Relaxed structures from a DFT study of gaseous GeMeF3; name: trifluoro(methyl)germane

They can include metastable forms and fragments. An ion may have rearranged or come apart. Learned potentials proposed many of the starting structures.

The neutral form of GeMeF3 (1 C, 3 F, 1 Ge and 3 H atoms, singlet), relaxed in ωB97X-D3(BJ):
8
pbc="F F F"
Ge -0.821 0.073 -0.146
C 1.053 -0.093 0.185
H 1.587 0.687 -0.358
H 1.24 0.013 1.254
H 1.392 -1.072 -0.151
F -1.232 -0.068 -1.807
F -1.467 1.582 0.36
F -1.753 -1.122 0.663

The cation of GeMeF3 (1 C, 3 F, 1 Ge and 3 H atoms, charge +1, doublet), relaxed in ωB97X-D3(BJ):
8
pbc="F F F"
Ge -1.021 0.096 -0.184
C 1.159 -0.108 0.208
H 1.486 0.739 -0.399
H 1.112 0.014 1.292
H 1.274 -1.115 -0.199
F -1.075 -0.079 -1.848
F -1.313 1.634 0.412
F -1.623 -1.18 0.718

The anion of GeMeF3 (1 C, 3 F, 1 Ge and 3 H atoms, charge -1, doublet), relaxed in ωB97X-D3(BJ):
8
pbc="F F F"
Ge -1.017 0.124 0.16
C 0.948 -0.08 0.196
H 1.396 0.713 -0.406
H 1.322 -0.006 1.22
H 1.207 -1.061 -0.208
F -1.412 -0.011 -1.579
F -1.027 2.002 0.12
F -1.416 -1.681 0.498
